Relaxed structures from a DFT study of interstitial H in amorphous In-Ga oxide (In:Ga = 1:2)

They can include metastable forms and reference structures, such as a clean host or a free molecule. Learned potentials proposed many of the starting structures, and made any amorphous part.

A periodic cell (Ga48HIn24O108, charge +1), relaxed in r2SCAN:
181
Lattice="13.1128 0 0 0 13.1128 0 0 0 13.1128" pbc="T T T"
Ga 6.054 8.451 0.056
O 12.433 12.55 0.056
Ga 2.049 6.939 0.243
O 7.719 11.682 0.169
In 11.715 10.582 0.341
In 7.031 5.027 0.403
O 1.972 11.008 0.353
O 10.777 4.137 0.512
O 11.41 7.197 0.507
O 8.092 3.194 0.646
In 12.874 3.916 0.579
O 3.417 5.788 0.613
Ga 1.116 12.669 0.678
O 2.975 2.755 0.912
In 9.41 7.46 0.998
O 5.775 0.691 1.102
In 11.274 0.96 1.11
O 7.566 8.495 1.239
O 4.658 8.776 1.163
In 3.935 10.982 1.316
O 10.1 9.723 1.417
O 1.093 7.802 1.514
Ga 4.114 1.443 1.554
O 12.978 2.058 1.623
Ga 9.425 3.784 1.811
Ga 12.586 7.002 1.894
In 8.828 11.381 1.895
O 3.203 12.998 1.913
In 3.868 4.345 2.091
O 8.369 5.351 2.106
O 12.915 5.234 2.183
H 7.372 8.563 2.193
O 5.583 5.82 2.253
O 12.584 10.268 2.364
O 10.699 12.465 2.381
O 10.203 2.292 2.499
O 5.69 11.355 2.546
O 0.568 12.801 2.523
O 8.185 0.134 2.574
Ga 4.754 7.583 2.619
Ga 6.394 13.104 2.734
O 4.709 2.591 2.93
O 10.015 7.619 2.99
O 2.833 10.444 3.034
In 1.344 9.085 3.11
Ga 11.035 9.225 3.084
Ga 0.158 1.494 3.4
O 3.156 7.37 3.429
O 12.508 8 3.513
Ga 12.213 11.793 3.474
O 2.386 4.116 3.574
Ga 0.647 4.641 3.65
Ga 6.875 5.351 3.571
O 6.011 8.459 3.718
O 8.104 10.342 3.655
In 2.3 12.377 3.764
In 9.747 0.831 3.942
Ga 6.249 10.295 3.94
O 7.115 3.583 4.026
O 12.775 3.164 4.154
O 1.802 1.311 4.343
O 11.966 0.444 4.412
O 5.931 0.555 4.428
O 10.789 10.553 4.391
Ga 9.624 6.604 4.463
Ga 5.734 2.404 4.579
O 10.014 4.804 4.602
O 7.804 6.579 4.589
Ga 2.633 2.832 4.926
O 0.357 11.419 4.949
O 0.5 5.833 4.958
O 5.418 5.845 5.002
Ga 9.095 11.013 5.055
Ga 11.328 3.591 5.201
Ga 3.082 7.431 5.266
O 1.565 8.574 5.279
O 8.64 12.762 5.28
Ga 6.285 7.482 5.403
O 10.063 2.277 5.503
O 4.329 3.193 5.57
In 12.678 7.536 5.617
O 6.073 11.025 5.608
O 2.906 11.768 5.596
In 8.43 3.502 5.678
O 10.512 7.546 5.787
O 4.591 8.302 5.968
Ga 6.966 0.116 6.214
O 6.851 2.076 6.281
Ga 4.38 4.971 6.264
O 2.797 5.926 6.295
In 12.762 12.836 6.33
Ga 4.498 11.539 6.396
O 1.747 3.436 6.455
In 1.534 10.271 6.481
Ga 0.971 5.127 6.639
O 12.181 4.258 6.654
O 9.158 10.256 6.759
O 7.258 7.915 6.933
Ga 10.565 9 6.996
O 12.391 9.077 7.049
O 7.693 4.686 7.143
O 5.102 13.075 7.18
O 0.064 6.518 7.486
O 10.972 12.798 7.499
O 13.039 1.349 7.579
O 3.582 10.353 7.595
Ga 4.731 8.82 7.738
O 7.814 12.548 7.787
O 4.992 4.754 7.948
In 8.508 6.362 7.939
O 0.931 11.675 7.896
Ga 1.317 2.47 7.993
Ga 7.776 9.434 7.952
In 6.378 3.224 8.16
O 9.494 8.172 8.334
Ga 11.803 4.322 8.422
Ga 9.527 11.824 8.354
O 6.063 9.865 8.475
Ga 4.159 0.659 8.623
O 4.409 7.309 8.646
O 1.612 9.009 8.582
Ga 11.557 0.995 8.7
O 2.723 1.694 8.728
O 10.06 5.037 8.703
Ga 0.151 7.87 8.72
O 8.166 2.333 8.768
O 0.524 3.99 8.857
O 10.952 10.522 8.901
O 11.089 2.693 9.104
Ga 2.545 10.701 9.22
O 5.594 1.571 9.374
Ga 9.412 3.42 9.389
O 8.559 10.352 9.431
Ga 5.421 5.834 9.476
In 12.746 11.277 9.481
In 7.463 0.505 9.558
O 7.226 6.609 9.639
O 3.731 12.303 9.809
O 11.846 8.195 9.916
Ga 10.189 9.075 9.858
O 9.504 13.075 9.858
O 1.018 6.773 10.133
In 2.937 7.686 10.115
O 12.148 0.046 10.206
O 6.085 4.097 10.191
O 3.667 9.654 10.29
In 5.42 10.62 10.381
O 1.306 10.956 10.63
In 0.893 4.7 10.804
O 4.296 6.27 10.907
O 6.772 12.096 10.869
O 11.76 5.32 11.033
Ga 5.565 2.626 11.187
O 9.236 3.545 11.212
O 2.84 3.934 11.283
Ga 7.847 7.191 11.259
Ga 10.673 12.886 11.302
O 9.193 8.52 11.374
In 8.319 10.596 11.574
Ga 3.469 12.937 11.577
O 7.05 1.426 11.718
O 4.148 1.557 11.748
In 12.467 7.268 11.703
O 6.556 9.336 11.663
O 10.359 11.154 11.868
Ga 10.293 4.864 11.993
O 0.547 2.99 12.057
Ga 4.07 4.989 12.139
O 2.405 8.262 12.146
Ga 1.476 9.855 12.134
Ga 8.615 2.197 12.345
Ga 2.353 2.393 12.287
O 12.849 9.293 12.326
O 1.959 0.496 12.409
O 10.037 1.027 12.539
O 8.924 6.065 12.455
O 6.481 6.791 12.505
O 4.675 11.827 12.517
O 0.701 5.824 12.715
Ga 6.373 12.845 12.671
O 5.399 3.904 12.819

A periodic cell (Ga48HIn24O108, charge +1), relaxed in HSE06:
181
Lattice="13.1128 0 0 0 13.1128 0 0 0 13.1128" pbc="T T T"
Ga 6.111 8.455 0.08
O 12.413 12.533 0.066
O 7.733 11.677 0.158
Ga 2.047 6.944 0.254
In 11.695 10.567 0.336
O 1.986 11.027 0.33
In 7.01 5.012 0.405
O 10.786 4.135 0.488
O 11.39 7.205 0.535
O 8.09 3.199 0.615
In 12.867 3.916 0.591
O 3.403 5.772 0.612
Ga 1.087 12.656 0.664
O 3 2.757 0.911
O 5.787 0.696 1.099
In 11.268 0.956 1.107
In 9.387 7.248 1.081
O 7.634 8.438 1.24
O 4.713 8.786 1.176
In 3.938 11.006 1.326
O 1.109 7.795 1.544
O 10.111 9.777 1.45
Ga 4.135 1.453 1.568
O 12.946 2.067 1.635
Ga 9.43 3.768 1.767
Ga 12.593 7.013 1.897
In 8.841 11.404 1.888
O 8.419 5.366 2.045
O 3.26 13.006 1.967
In 3.842 4.355 2.103
O 12.922 5.241 2.174
H 7.504 8.636 2.18
O 5.586 5.817 2.261
O 12.595 10.286 2.365
O 10.703 12.5 2.401
O 10.182 2.287 2.479
O 5.694 11.358 2.549
O 0.583 12.817 2.512
O 8.186 0.132 2.576
Ga 4.778 7.607 2.63
Ga 6.398 13.104 2.729
O 4.724 2.626 2.921
O 10.01 7.627 3.018
O 2.805 10.456 3.004
In 1.306 9.127 3.1
Ga 11.02 9.242 3.073
Ga 0.152 1.501 3.405
O 3.192 7.356 3.433
O 12.498 8.02 3.506
Ga 12.216 11.805 3.47
O 2.365 4.113 3.573
Ga 6.808 5.365 3.629
O 8.105 10.361 3.645
Ga 0.63 4.649 3.651
O 6.001 8.479 3.76
In 2.298 12.387 3.762
In 9.751 0.834 3.933
Ga 6.259 10.311 3.944
O 7.109 3.606 4.031
O 12.759 3.176 4.154
O 1.795 1.323 4.344
O 11.974 0.453 4.416
O 5.944 0.575 4.416
O 10.79 10.565 4.385
Ga 9.617 6.606 4.483
Ga 5.727 2.414 4.575
O 10.001 4.812 4.631
O 7.795 6.591 4.572
Ga 2.612 2.843 4.936
O 0.358 11.438 4.943
O 0.473 5.844 4.951
O 5.43 5.853 5.027
Ga 9.101 11.02 5.049
Ga 11.32 3.602 5.21
Ga 3.08 7.449 5.256
O 1.568 8.597 5.258
O 8.642 12.767 5.267
Ga 6.284 7.502 5.423
O 10.05 2.287 5.48
O 4.314 3.209 5.553
In 12.685 7.56 5.612
O 6.067 11.05 5.603
O 2.912 11.739 5.572
In 8.424 3.503 5.67
O 10.526 7.538 5.784
O 4.585 8.289 6
Ga 6.966 0.121 6.202
O 6.841 2.086 6.274
Ga 4.366 4.976 6.266
O 2.792 5.932 6.267
In 12.748 12.832 6.327
Ga 4.492 11.545 6.397
O 1.733 3.454 6.464
In 1.531 10.282 6.474
Ga 0.962 5.145 6.623
O 12.175 4.268 6.662
O 9.155 10.244 6.744
O 7.278 7.905 6.939
Ga 10.557 8.989 6.977
O 12.376 9.087 7.031
O 7.737 4.664 7.165
O 5.085 13.078 7.18
O 0.094 6.543 7.472
O 10.972 12.784 7.507
O 13.039 1.339 7.577
O 3.579 10.365 7.602
Ga 4.702 8.817 7.764
O 7.814 12.556 7.772
O 5.019 4.763 7.929
Ga 7.773 9.433 7.946
O 0.894 11.68 7.863
Ga 1.302 2.476 7.996
In 8.51 6.352 7.962
In 6.374 3.215 8.156
O 9.506 8.159 8.322
Ga 11.793 4.296 8.426
Ga 9.52 11.816 8.361
O 6.057 9.838 8.485
Ga 4.146 0.649 8.63
O 1.61 9.024 8.563
Ga 11.565 0.98 8.695
O 2.722 1.697 8.688
O 10.062 5.023 8.728
O 4.396 7.303 8.668
Ga 0.179 7.861 8.735
O 8.139 2.318 8.781
O 0.497 3.97 8.889
O 10.951 10.521 8.925
O 11.064 2.668 9.068
Ga 2.549 10.677 9.231
O 5.589 1.556 9.367
Ga 9.398 3.398 9.368
O 8.553 10.358 9.405
In 7.445 0.482 9.545
Ga 5.423 5.822 9.479
In 12.746 11.281 9.454
O 7.23 6.585 9.646
Ga 10.206 9.054 9.837
O 3.706 12.301 9.822
O 11.869 8.186 9.925
O 9.48 13.06 9.862
O 1.048 6.773 10.136
O 12.13 0.029 10.203
O 6.064 4.077 10.171
In 2.957 7.671 10.153
O 3.681 9.64 10.286
In 5.429 10.6 10.386
O 1.284 10.92 10.613
In 0.884 4.709 10.816
O 4.32 6.263 10.925
O 6.761 12.083 10.862
O 11.777 5.323 11.035
Ga 5.562 2.609 11.171
O 9.258 3.504 11.193
O 2.821 3.946 11.29
Ga 7.88 7.165 11.255
O 9.183 8.518 11.315
Ga 10.653 12.874 11.295
In 8.325 10.582 11.558
Ga 3.468 12.942 11.589
O 7.041 1.412 11.714
O 4.125 1.569 11.72
In 12.448 7.266 11.722
O 6.559 9.358 11.687
O 10.347 11.15 11.871
Ga 10.303 4.829 11.957
O 0.555 3.01 12.084
Ga 4.062 4.979 12.142
Ga 1.466 9.853 12.14
O 2.409 8.27 12.163
Ga 8.608 2.178 12.329
Ga 2.355 2.4 12.297
O 1.965 0.503 12.437
O 8.951 6.034 12.412
O 12.852 9.274 12.364
O 10.034 1.017 12.54
O 6.532 6.796 12.523
O 4.674 11.847 12.533
O 0.69 5.851 12.717
Ga 6.38 12.831 12.672
O 5.405 3.905 12.796

A periodic cell (Ga48HIn24O108, charge +1), relaxed in r2SCAN:
181
Lattice="13.1128 0 0 0 13.1128 0 0 0 13.1128" pbc="T T T"
O 12.412 12.56 0.015
Ga 6.167 8.607 0.088
Ga 2.023 6.948 0.266
In 7.015 5.07 0.393
In 11.671 10.634 0.357
O 1.965 11.018 0.366
O 10.744 4.135 0.542
O 8.06 3.232 0.645
In 12.834 3.908 0.583
O 3.389 5.793 0.63
O 11.299 7.193 0.584
Ga 1.065 12.661 0.634
O 3.013 2.726 0.933
O 5.869 0.701 1.109
In 11.229 0.959 1.092
In 9.285 7.554 1.069
O 4.684 8.799 1.143
O 7.702 8.931 1.069
In 3.953 10.969 1.298
O 1.064 7.812 1.541
O 10.161 9.771 1.48
Ga 4.197 1.445 1.573
O 12.94 2.048 1.613
In 8.411 10.92 1.732
Ga 9.385 3.803 1.836
Ga 12.563 6.99 1.88
O 3.419 12.965 2.027
In 3.859 4.351 2.103
O 8.357 5.401 2.114
O 12.932 5.231 2.172
O 5.58 5.8 2.234
O 12.642 10.266 2.41
O 10.823 12.508 2.407
O 10.073 2.237 2.458
O 5.853 11.22 2.473
O 0.661 12.809 2.495
Ga 4.746 7.559 2.556
O 8.232 12.796 2.611
Ga 6.445 13.029 2.714
O 4.742 2.622 2.932
O 9.719 7.864 3.142
In 1.342 9.123 3.099
Ga 11.055 9.264 3.11
O 2.908 10.422 3.052
Ga 0.185 1.493 3.379
O 3.149 7.331 3.384
O 12.374 7.936 3.502
Ga 12.266 11.831 3.461
O 2.395 4.12 3.594
Ga 0.657 4.649 3.643
Ga 6.863 5.346 3.564
H 8.376 9.112 3.706
O 5.937 8.369 3.759
In 2.357 12.381 3.764
In 9.776 0.71 3.864
O 8.064 10.04 3.858
O 7.131 3.577 4.002
Ga 6.061 10.175 3.969
O 12.788 3.166 4.121
O 1.823 1.312 4.33
O 12.037 0.472 4.437
O 5.99 0.557 4.382
O 10.786 10.578 4.417
O 10.035 4.806 4.516
Ga 9.595 6.604 4.487
Ga 5.741 2.409 4.563
O 7.774 6.518 4.657
Ga 2.627 2.825 4.94
O 0.498 5.841 4.95
O 5.375 5.792 4.989
O 0.353 11.406 4.957
Ga 11.32 3.562 5.145
Ga 9.141 11.033 5.098
Ga 3.053 7.4 5.217
O 1.538 8.559 5.226
O 8.616 12.743 5.258
O 10.052 2.243 5.412
Ga 6.234 7.41 5.44
O 4.324 3.159 5.587
In 8.443 3.482 5.648
In 12.64 7.517 5.609
O 5.982 11.012 5.563
O 2.856 11.773 5.623
O 10.484 7.49 5.85
O 4.546 8.259 5.974
Ga 6.947 0.14 6.193
O 6.842 2.084 6.263
Ga 4.343 4.944 6.266
O 2.771 5.919 6.291
In 12.782 12.84 6.328
Ga 4.447 11.541 6.422
O 1.731 3.434 6.462
In 1.475 10.229 6.486
O 12.159 4.234 6.611
Ga 0.955 5.125 6.629
O 9.142 10.242 6.766
O 7.238 7.888 6.939
Ga 10.567 8.999 7.012
O 12.39 9.097 6.984
O 7.727 4.673 7.123
O 5.081 13.083 7.166
O 0.021 6.496 7.491
O 10.97 12.775 7.487
O 13.039 1.331 7.6
O 3.54 10.342 7.594
Ga 4.674 8.812 7.729
O 7.798 12.569 7.743
O 5.003 4.785 7.935
In 8.511 6.354 7.944
Ga 7.743 9.41 7.942
O 0.945 11.64 7.946
Ga 1.297 2.478 8.007
In 6.383 3.251 8.142
O 9.485 8.166 8.337
Ga 9.498 11.813 8.327
Ga 11.785 4.307 8.376
O 6.022 9.875 8.414
Ga 4.142 0.681 8.616
O 1.591 8.982 8.559
Ga 11.533 0.984 8.689
O 2.718 1.731 8.737
O 10.071 5.044 8.711
O 4.391 7.319 8.671
O 8.167 2.355 8.759
Ga 0.174 7.814 8.756
O 0.491 3.993 8.864
O 10.93 10.488 8.862
O 11.07 2.685 9.08
Ga 2.467 10.716 9.206
O 5.577 1.607 9.342
Ga 9.41 3.434 9.405
O 8.522 10.376 9.374
In 7.443 0.529 9.513
Ga 5.421 5.854 9.481
In 12.695 11.268 9.492
O 7.223 6.622 9.649
Ga 10.198 9.053 9.849
O 3.679 12.326 9.793
O 9.472 13.06 9.83
O 11.868 8.203 9.933
O 12.111 0.042 10.201
O 6.089 4.121 10.173
O 1.035 6.759 10.152
In 2.944 7.7 10.157
O 3.605 9.689 10.289
In 5.372 10.636 10.312
O 1.241 10.93 10.649
In 0.86 4.711 10.821
O 6.68 12.146 10.774
O 4.323 6.296 10.935
O 11.731 5.345 11.096
Ga 5.553 2.659 11.164
O 9.223 3.575 11.222
O 2.821 3.961 11.304
Ga 7.818 7.234 11.274
O 9.183 8.54 11.328
Ga 10.624 12.886 11.288
In 8.281 10.608 11.475
O 6.517 9.356 11.558
Ga 3.46 12.954 11.564
O 7.037 1.463 11.687
O 4.148 1.573 11.734
In 12.401 7.283 11.76
O 10.35 11.138 11.822
Ga 10.249 4.901 12.04
O 0.551 3 12.076
Ga 4.056 5.016 12.152
O 2.384 8.273 12.175
Ga 1.437 9.853 12.159
Ga 8.592 2.227 12.349
Ga 2.364 2.412 12.312
O 1.974 0.51 12.443
O 12.815 9.282 12.407
O 10.02 1.056 12.505
O 8.889 6.1 12.476
O 4.663 11.863 12.52
O 6.504 6.892 12.594
Ga 6.347 12.898 12.592
O 0.657 5.859 12.739
O 5.396 3.93 12.798
O 7.733 11.78 13.109

A periodic cell (Ga48HIn24O108, charge +1), relaxed in HSE06:
181
Lattice="13.1128 0 0 0 13.1128 0 0 0 13.1128" pbc="T T T"
O 12.405 12.554 0.035
Ga 6.189 8.613 0.088
Ga 2.026 6.955 0.277
O 1.971 11.036 0.345
In 7.004 5.075 0.397
In 11.67 10.631 0.355
O 8.056 3.248 0.62
In 12.812 3.903 0.599
O 10.739 4.145 0.555
O 3.374 5.775 0.627
O 11.298 7.208 0.603
Ga 1.056 12.662 0.633
O 3.043 2.727 0.931
O 5.878 0.693 1.115
In 11.216 0.955 1.096
In 9.286 7.531 1.088
O 7.728 8.92 1.061
O 4.716 8.808 1.151
In 3.948 10.987 1.304
O 10.171 9.788 1.487
Ga 4.216 1.449 1.589
O 12.902 2.055 1.632
O 1.075 7.812 1.56
In 8.416 10.907 1.709
Ga 9.367 3.797 1.825
Ga 12.572 6.997 1.886
In 3.845 4.354 2.112
O 8.345 5.395 2.106
O 3.445 12.974 2.062
O 12.955 5.238 2.159
O 5.572 5.798 2.237
O 10.031 2.224 2.444
O 12.642 10.28 2.416
O 10.832 12.538 2.43
O 5.835 11.22 2.483
O 0.669 12.825 2.495
Ga 4.762 7.569 2.561
O 8.234 12.757 2.611
Ga 6.454 13.015 2.715
O 4.752 2.642 2.928
O 2.873 10.441 3.021
O 9.723 7.86 3.137
In 1.325 9.144 3.094
Ga 11.051 9.274 3.109
Ga 0.175 1.498 3.39
O 3.173 7.334 3.386
O 12.373 7.952 3.495
Ga 12.27 11.843 3.465
O 2.382 4.117 3.591
Ga 0.649 4.654 3.643
Ga 6.848 5.349 3.571
H 8.368 9.117 3.708
O 5.938 8.374 3.775
In 2.351 12.391 3.765
In 9.776 0.713 3.862
O 8.062 10.04 3.855
O 7.123 3.587 4.014
Ga 6.071 10.178 3.969
O 12.776 3.18 4.122
O 1.817 1.324 4.334
O 6.014 0.572 4.375
O 10.773 10.587 4.405
O 12.04 0.483 4.452
O 10.028 4.803 4.512
Ga 9.593 6.597 4.476
Ga 5.735 2.414 4.561
O 7.775 6.522 4.643
Ga 2.61 2.836 4.95
O 0.478 5.851 4.941
O 5.392 5.792 4.995
O 0.343 11.43 4.961
Ga 9.135 11.042 5.09
Ga 11.313 3.574 5.151
Ga 3.059 7.415 5.21
O 1.548 8.578 5.208
O 8.617 12.751 5.249
O 10.043 2.256 5.398
Ga 6.243 7.41 5.448
O 4.312 3.168 5.575
In 8.437 3.483 5.638
In 12.652 7.541 5.602
O 5.971 11.012 5.557
O 2.854 11.74 5.6
O 10.497 7.468 5.825
O 4.554 8.24 5.993
Ga 6.947 0.15 6.192
O 6.836 2.092 6.267
Ga 4.346 4.949 6.258
O 2.776 5.92 6.261
In 12.767 12.842 6.334
Ga 4.438 11.536 6.415
O 1.713 3.451 6.469
In 1.445 10.235 6.483
O 12.149 4.254 6.617
Ga 0.953 5.147 6.611
O 9.139 10.232 6.75
O 7.261 7.872 6.943
O 12.353 9.153 6.897
Ga 10.549 8.979 6.957
O 7.782 4.648 7.149
O 5.068 13.075 7.161
O 0.061 6.535 7.47
O 10.974 12.759 7.51
O 13.035 1.33 7.605
O 3.537 10.344 7.594
Ga 4.652 8.806 7.741
O 7.806 12.579 7.735
O 5.043 4.797 7.909
Ga 7.739 9.409 7.926
O 0.926 11.657 7.926
Ga 1.285 2.487 8.012
In 8.521 6.344 7.964
In 6.388 3.243 8.141
O 9.514 8.151 8.315
Ga 9.496 11.801 8.346
Ga 11.773 4.274 8.377
O 6.017 9.85 8.413
O 1.56 9.017 8.522
Ga 4.136 0.67 8.615
Ga 11.539 0.974 8.695
O 2.719 1.728 8.691
O 10.081 5.036 8.741
O 4.39 7.314 8.692
O 8.146 2.348 8.796
Ga 0.23 7.779 8.794
O 0.462 3.977 8.897
O 10.936 10.491 8.924
O 11.041 2.664 9.057
Ga 2.468 10.696 9.2
O 5.575 1.593 9.331
O 8.511 10.373 9.345
Ga 9.398 3.429 9.408
In 7.429 0.512 9.505
Ga 5.433 5.84 9.479
In 12.705 11.287 9.475
O 7.238 6.598 9.659
Ga 10.236 9.01 9.824
O 3.663 12.323 9.798
O 9.444 13.034 9.849
O 11.901 8.159 9.939
O 1.107 6.742 10.143
O 12.091 0.035 10.209
O 6.071 4.1 10.152
In 2.993 7.684 10.208
O 3.618 9.676 10.271
In 5.381 10.618 10.301
O 1.235 10.906 10.632
In 0.852 4.716 10.84
O 6.663 12.137 10.765
O 4.358 6.28 10.95
O 11.739 5.351 11.131
Ga 5.556 2.645 11.154
O 9.236 3.565 11.225
O 2.806 3.968 11.312
Ga 7.837 7.227 11.276
O 9.188 8.54 11.283
Ga 10.605 12.88 11.294
In 8.291 10.602 11.444
O 6.525 9.363 11.558
Ga 3.458 12.96 11.566
O 7.03 1.45 11.691
O 4.132 1.583 11.708
In 12.386 7.283 11.792
O 10.327 11.152 11.863
Ga 10.247 4.894 12.046
O 0.559 3.023 12.111
Ga 4.053 5 12.157
O 2.393 8.286 12.191
Ga 1.432 9.857 12.159
Ga 8.584 2.221 12.342
Ga 2.368 2.417 12.323
O 12.816 9.281 12.419
O 1.978 0.519 12.457
O 10.016 1.058 12.511
O 8.908 6.11 12.48
O 4.654 11.882 12.535
O 6.534 6.898 12.602
Ga 6.346 12.882 12.593
O 0.655 5.893 12.734
O 5.411 3.935 12.777
O 7.716 11.745 13.092

A periodic cell (Ga48HIn24O108, charge +1), relaxed in r2SCAN:
181
Lattice="13.1128 0 0 0 13.1128 0 0 0 13.1128" pbc="T T T"
Ga 6.208 8.645 0.117
O 7.768 11.823 0.053
O 12.523 12.563 0.074
Ga 2.019 6.931 0.282
In 7.07 5.067 0.425
In 11.799 10.655 0.371
O 1.994 10.995 0.378
O 10.752 4.122 0.524
O 11.331 7.151 0.489
O 8.085 3.184 0.633
In 12.834 3.844 0.565
O 3.397 5.794 0.64
In 9.398 7.837 0.636
Ga 1.203 12.696 0.719
O 2.999 2.771 0.908
O 7.781 9.067 0.984
O 5.788 0.702 1.11
In 11.26 0.889 1.115
O 4.729 8.827 1.168
In 3.984 10.989 1.3
O 10.263 9.752 1.44
Ga 4.13 1.456 1.558
O 12.974 2.002 1.616
O 1.042 7.751 1.587
Ga 9.402 3.749 1.832
Ga 12.529 6.928 1.847
In 8.617 11.108 1.806
O 3.193 13.01 1.885
In 3.87 4.357 2.116
O 12.939 5.179 2.136
O 8.312 5.255 2.188
O 5.571 5.81 2.269
O 10.76 12.383 2.381
O 10.17 2.224 2.471
O 12.697 10.185 2.496
O 5.782 11.314 2.502
Ga 4.796 7.59 2.588
O 0.606 12.771 2.56
O 8.227 13.037 2.562
Ga 6.435 13.084 2.716
O 4.68 2.586 2.958
O 9.534 7.867 3.049
O 2.933 10.472 3.048
In 1.454 9.104 3.063
Ga 11.058 9.257 3.108
H 8.701 8.37 3.197
Ga 0.158 1.47 3.399
O 3.168 7.414 3.386
O 12.103 7.751 3.463
Ga 12.245 11.779 3.505
O 2.388 4.129 3.595
Ga 0.641 4.628 3.631
Ga 6.868 5.302 3.574
O 8.119 10.206 3.718
O 5.987 8.415 3.772
In 2.341 12.388 3.775
In 9.756 0.738 3.894
Ga 6.248 10.236 3.932
O 12.778 3.148 4.135
O 7.083 3.54 4.063
O 1.806 1.308 4.346
O 11.972 0.442 4.423
O 5.941 0.537 4.399
O 10.799 10.532 4.441
O 10.044 4.801 4.503
Ga 9.574 6.568 4.476
Ga 5.705 2.376 4.602
O 7.765 6.496 4.665
Ga 2.621 2.83 4.932
O 0.481 5.836 4.927
O 5.355 5.818 5
O 0.339 11.423 5.011
Ga 9.094 10.998 5.059
Ga 11.314 3.574 5.159
Ga 3.049 7.415 5.225
O 1.494 8.557 5.187
O 8.634 12.741 5.279
O 10.051 2.256 5.441
Ga 6.236 7.436 5.426
O 4.307 3.164 5.606
In 12.608 7.507 5.574
O 6.049 11.037 5.574
O 2.874 11.745 5.609
In 8.41 3.437 5.689
O 10.446 7.513 5.796
O 4.536 8.276 5.977
Ga 6.939 0.07 6.195
O 6.826 2.033 6.296
Ga 4.335 4.958 6.272
O 2.755 5.929 6.282
In 12.757 12.852 6.344
Ga 4.474 11.51 6.396
O 1.721 3.442 6.451
In 1.477 10.229 6.484
O 12.155 4.24 6.623
Ga 0.939 5.13 6.616
O 9.129 10.241 6.768
O 7.232 7.889 6.943
Ga 10.54 8.991 6.995
O 12.365 9.063 6.988
O 7.697 4.66 7.136
O 5.079 13.054 7.17
O 0.002 6.5 7.472
O 10.966 12.805 7.508
O 13.05 1.34 7.606
O 3.555 10.342 7.593
Ga 4.675 8.806 7.738
O 7.795 12.52 7.771
O 4.977 4.761 7.945
In 8.492 6.348 7.937
Ga 7.742 9.413 7.949
Ga 1.312 2.488 8.002
O 0.957 11.644 7.956
In 6.364 3.224 8.15
O 9.495 8.146 8.343
Ga 9.507 11.811 8.329
Ga 11.787 4.325 8.394
O 6.025 9.864 8.434
O 1.586 8.995 8.513
Ga 4.146 0.665 8.606
Ga 11.556 1 8.708
O 2.73 1.729 8.727
O 10.053 5.038 8.694
O 4.372 7.304 8.664
Ga 0.152 7.849 8.708
O 8.168 2.336 8.755
O 0.504 4.003 8.856
O 10.928 10.506 8.86
O 11.079 2.696 9.09
Ga 2.474 10.722 9.192
O 5.578 1.584 9.353
Ga 9.405 3.426 9.394
O 8.544 10.309 9.431
In 7.437 0.511 9.52
Ga 5.404 5.836 9.473
In 12.702 11.265 9.494
O 7.196 6.632 9.636
O 3.695 12.318 9.795
O 11.867 8.242 9.924
Ga 10.177 9.07 9.855
O 9.453 13.025 9.856
O 1.026 6.784 10.127
O 12.112 0.036 10.213
O 6.099 4.112 10.168
In 2.948 7.691 10.166
O 3.599 9.682 10.289
In 5.375 10.627 10.329
O 1.251 10.917 10.641
In 0.879 4.712 10.809
O 6.706 12.12 10.805
O 4.348 6.304 10.947
O 11.744 5.335 11.047
Ga 5.581 2.666 11.187
O 9.246 3.553 11.213
O 2.844 3.978 11.295
Ga 7.751 7.24 11.261
Ga 10.623 12.867 11.288
O 9.207 8.511 11.412
O 6.542 9.32 11.538
In 8.283 10.628 11.534
Ga 3.482 12.963 11.558
O 7.053 1.451 11.692
O 4.168 1.584 11.74
In 12.465 7.276 11.698
O 10.379 11.129 11.872
O 0.564 2.99 12.043
Ga 10.271 4.893 12.019
Ga 1.484 9.854 12.15
Ga 4.077 5.023 12.169
O 2.404 8.255 12.196
Ga 8.629 2.199 12.339
Ga 2.379 2.416 12.282
O 1.985 0.515 12.407
O 8.885 6.08 12.43
O 12.867 9.262 12.416
O 10.059 1.032 12.519
O 4.681 11.857 12.51
Ga 6.36 12.906 12.618
O 0.672 5.848 12.719
O 6.528 6.909 12.657
O 5.432 3.949 12.805
